Relaxed structures: P63/mmc Mg(0001) on F-43m ScAuSn(100)

15 cells of Mg(0001) on 6 of ScAuSn(100), with [11-20] along [01-1]; the film is strained by +0.6% and −3.2% in the plane and +0.7% along its normal. The learned potential PET-MAD placed the film on the substrate, for up to three pairs of terminations. DFT then relaxed up to 6 Å on each side of the interface, with the rest of the substrate held and the rest of the film rigid, and the same atoms of each slab alone.

The interface (Au42Mg75Sc42Sn42), relaxed in r2SCAN+rVV10:
201
Lattice="0 9.1215 0 -13.6822 -4.5607 0 0 0 48" pbc="T T F"
Au -9.126 2.28 7.017
Au -0.004 2.28 7.017
Au -4.565 6.841 7.017
Sn -11.221 -2.282 8.043
Sn -7.022 -2.28 8.047
Sn -11.583 2.28 8.047
Sn -6.66 2.279 8.043
Sn -2.461 2.28 8.047
Sn -2.1 6.84 8.043
Sc -9.12 -0.161 8.267
Sc -13.679 0.159 8.272
Sc -4.558 0.159 8.272
Sc -13.681 4.4 8.267
Sc -4.559 4.4 8.267
Sc -9.119 4.72 8.272
Au -11.4 -0.002 9.801
Au -6.843 0 9.799
Au -2.279 -0.002 9.801
Au -11.404 4.561 9.799
Au -6.84 4.559 9.801
Au -2.282 4.561 9.799
Sc -11.4 -2.281 11.385
Sc -6.841 -2.281 11.384
Sn -9.12 -0.005 11.415
Sn -4.56 0.004 11.416
Sc -11.402 2.28 11.384
Sc -6.84 2.28 11.385
Sc -2.28 2.28 11.384
Sn -9.121 4.565 11.416
Sn -4.559 4.556 11.415
Sn 0.001 4.565 11.416
Sc -2.279 6.84 11.385
Sn 0.001 9.117 11.415
Au -9.121 -2.28 13.001
Au -9.121 2.28 13.001
Au -4.561 2.28 13.001
Au 0 2.28 13.001
Au -4.561 6.841 13.001
Au 0 6.841 13.001
Sn -11.402 -2.28 14.614
Sn -6.841 -2.28 14.614
Sc -9.121 0 14.614
Sc -4.561 0 14.614
Sc 0 0 14.614
Sn -11.402 2.28 14.614
Sn -6.841 2.28 14.614
Sn -2.28 2.28 14.614
Sc -9.121 4.561 14.614
Sc -4.561 4.561 14.614
Sc 0 4.561 14.614
Sn -2.28 6.841 14.614
Au -11.402 0 16.226
Au -6.841 0 16.226
Au -2.28 0 16.226
Au -11.402 4.561 16.226
Au -6.841 4.561 16.226
Au -2.28 4.561 16.226
Sc -11.402 -2.28 17.839
Sc -6.841 -2.28 17.839
Sn -9.121 0 17.839
Sn -4.561 0 17.839
Sn 0 0 17.839
Sc -11.402 2.28 17.839
Sc -6.841 2.28 17.839
Sc -2.28 2.28 17.839
Sn -9.121 4.561 17.839
Sn -4.561 4.561 17.839
Sn 0 4.561 17.839
Sc -2.28 6.841 17.839
Au -9.121 -2.28 19.451
Au -9.121 2.28 19.451
Au -4.561 2.28 19.451
Au 0 2.28 19.451
Au -4.561 6.841 19.451
Au 0 6.841 19.451
Sn -11.402 -2.28 21.064
Sn -6.841 -2.28 21.064
Sc -9.121 0 21.064
Sc -4.561 0 21.064
Sc 0 0 21.064
Sn -11.402 2.28 21.064
Sn -6.841 2.28 21.064
Sn -2.28 2.28 21.064
Sc -9.121 4.561 21.064
Sc -4.561 4.561 21.064
Sc 0 4.561 21.064
Sn -2.28 6.841 21.064
Au -11.402 0 22.676
Au -6.841 0 22.676
Au -2.28 0 22.676
Au -11.402 4.561 22.676
Au -6.841 4.561 22.676
Au -2.28 4.561 22.676
Sn -13.676 -4.559 24.267
Sc -11.403 -2.277 24.293
Sc -6.858 -2.281 24.282
Sn -9.118 -0.002 24.294
Sn -4.568 0.003 24.268
Sc -11.39 2.278 24.28
Sc -6.841 2.283 24.293
Sc -2.279 2.28 24.289
Sn -9.125 4.558 24.293
Sn -4.56 4.561 24.267
Sn -0.001 4.556 24.269
Sc -2.283 6.84 24.27
Au -4.556 6.832 25.845
Au -0.013 6.825 25.839
Au -9.132 -2.285 25.888
Au -9.111 2.282 25.881
Au -4.562 2.291 25.871
Au -0.001 2.292 25.876
Sc -4.378 0.011 27.42
Sc -0.22 0.003 27.411
Sc -13.563 -0.02 27.502
Sc -9.156 -0.002 27.541
Sn -11.417 2.087 27.467
Sc -4.659 4.542 27.479
Sn -6.821 6.66 27.496
Sn -2.283 6.983 27.504
Sn -11.382 -2.211 27.598
Sn -2.286 2.249 27.597
Sn -6.879 2.404 27.6
Sc -9.11 4.563 27.562
Au -6.68 -0.064 28.846
Au -11.625 4.445 28.86
Au -2.275 4.67 28.887
Mg -2.359 0.334 30.007
Mg -13.227 -2.653 30.194
Mg -7.754 -2.253 30.311
Mg -10.784 -0.751 30.255
Mg -5.178 1.934 30.252
Mg -10.621 2.314 30.348
Mg -7.711 3.778 30.389
Mg -13.381 3.481 30.633
Mg -4.911 4.98 30.631
Mg -5.005 -1.034 30.653
Mg -13.547 0.402 30.679
Mg -2.378 6.565 30.697
Mg -8.15 0.741 30.793
Mg -10.282 5.366 30.842
Mg -2.363 3.181 30.945
Mg -0.731 0.621 33.014
Mg -11.565 0.654 33.039
Mg -11.66 -2.392 33.098
Mg -8.926 -1.002 33.137
Mg -6.105 3.496 33.064
Mg -6.101 6.561 33.093
Mg -3.375 -1.025 33.172
Mg -6.196 0.472 33.17
Mg -3.513 1.935 33.199
Mg -8.906 2.16 33.184
Mg -11.597 3.706 33.169
Mg -0.623 6.654 33.21
Mg -0.632 3.607 33.303
Mg -3.353 5.035 33.265
Mg -8.776 5.127 33.276
Mg -13.382 -2.485 35.751
Mg -7.909 -2.485 35.751
Mg -10.646 -0.965 35.751
Mg -5.173 -0.965 35.751
Mg -13.382 0.555 35.751
Mg -7.909 0.555 35.751
Mg -2.436 0.555 35.751
Mg -10.646 2.076 35.751
Mg -5.173 2.076 35.751
Mg -13.382 3.596 35.751
Mg -7.909 3.596 35.751
Mg -2.436 3.596 35.751
Mg -10.646 5.116 35.751
Mg -5.173 5.116 35.751
Mg -2.436 6.636 35.751
Mg -11.604 -2.486 38.361
Mg -8.868 -0.966 38.361
Mg -3.395 -0.966 38.361
Mg -11.604 0.555 38.361
Mg -6.131 0.555 38.361
Mg -0.659 0.555 38.361
Mg -8.868 2.075 38.361
Mg -3.395 2.075 38.361
Mg -11.604 3.595 38.361
Mg -6.131 3.595 38.361
Mg -0.659 3.595 38.361
Mg -8.868 5.115 38.361
Mg -3.395 5.115 38.361
Mg -6.131 6.636 38.361
Mg -0.659 6.636 38.361
Mg -13.381 -2.486 40.993
Mg -7.908 -2.486 40.993
Mg -10.645 -0.965 40.993
Mg -5.172 -0.965 40.993
Mg -13.381 0.555 40.993
Mg -7.908 0.555 40.993
Mg -2.435 0.555 40.993
Mg -10.645 2.075 40.993
Mg -5.172 2.075 40.993
Mg -13.381 3.595 40.993
Mg -7.908 3.595 40.993
Mg -2.435 3.595 40.993
Mg -10.645 5.116 40.993
Mg -5.172 5.116 40.993
Mg -2.435 6.636 40.993

The strained slab of P63/mmc Mg(0001) alone (Mg75), relaxed in r2SCAN+rVV10:
75
Lattice="0 9.1215 0 -13.6822 -4.5607 0 0 0 24" pbc="T T F"
Mg -13.382 -2.505 6.762
Mg -7.91 -2.504 6.762
Mg -10.646 -0.985 6.76
Mg -5.173 -0.984 6.762
Mg -13.382 0.536 6.761
Mg -7.91 0.536 6.762
Mg -2.437 0.536 6.76
Mg -10.646 2.056 6.763
Mg -5.173 2.056 6.762
Mg -13.383 3.576 6.761
Mg -7.91 3.577 6.762
Mg -2.436 3.576 6.764
Mg -10.646 5.096 6.761
Mg -5.173 5.096 6.763
Mg -2.437 6.617 6.763
Mg -11.615 -2.502 9.392
Mg -8.881 -0.979 9.396
Mg -3.407 -0.982 9.395
Mg -11.614 0.539 9.394
Mg -6.143 0.539 9.394
Mg -0.671 0.54 9.394
Mg -8.88 2.06 9.393
Mg -3.407 2.059 9.395
Mg -11.616 3.579 9.394
Mg -6.143 3.58 9.395
Mg -0.669 3.58 9.395
Mg -8.88 5.1 9.395
Mg -3.406 5.1 9.395
Mg -6.144 6.62 9.393
Mg -0.67 6.621 9.394
Mg -13.382 -2.505 11.998
Mg -7.909 -2.505 11.998
Mg -10.645 -0.985 11.998
Mg -5.172 -0.985 11.998
Mg -13.382 0.536 11.998
Mg -7.909 0.536 11.998
Mg -2.436 0.536 11.998
Mg -10.645 2.056 11.998
Mg -5.172 2.056 11.998
Mg -13.382 3.576 11.998
Mg -7.909 3.576 11.998
Mg -2.436 3.576 11.998
Mg -10.645 5.096 11.998
Mg -5.172 5.096 11.998
Mg -2.436 6.617 11.998
Mg -11.604 -2.505 14.608
Mg -8.867 -0.985 14.608
Mg -3.395 -0.985 14.608
Mg -11.604 0.535 14.608
Mg -6.131 0.535 14.608
Mg -0.658 0.535 14.608
Mg -8.867 2.055 14.608
Mg -3.395 2.055 14.608
Mg -11.604 3.576 14.608
Mg -6.131 3.576 14.608
Mg -0.658 3.576 14.608
Mg -8.867 5.096 14.608
Mg -3.395 5.096 14.608
Mg -6.131 6.616 14.608
Mg -0.658 6.616 14.608
Mg -13.381 -2.505 17.24
Mg -7.908 -2.505 17.24
Mg -10.644 -0.985 17.24
Mg -5.171 -0.985 17.24
Mg -13.381 0.535 17.24
Mg -7.908 0.535 17.24
Mg -2.435 0.535 17.24
Mg -10.644 2.056 17.24
Mg -5.171 2.056 17.24
Mg -13.381 3.576 17.24
Mg -7.908 3.576 17.24
Mg -2.435 3.576 17.24
Mg -10.644 5.096 17.24
Mg -5.171 5.096 17.24
Mg -2.435 6.616 17.24
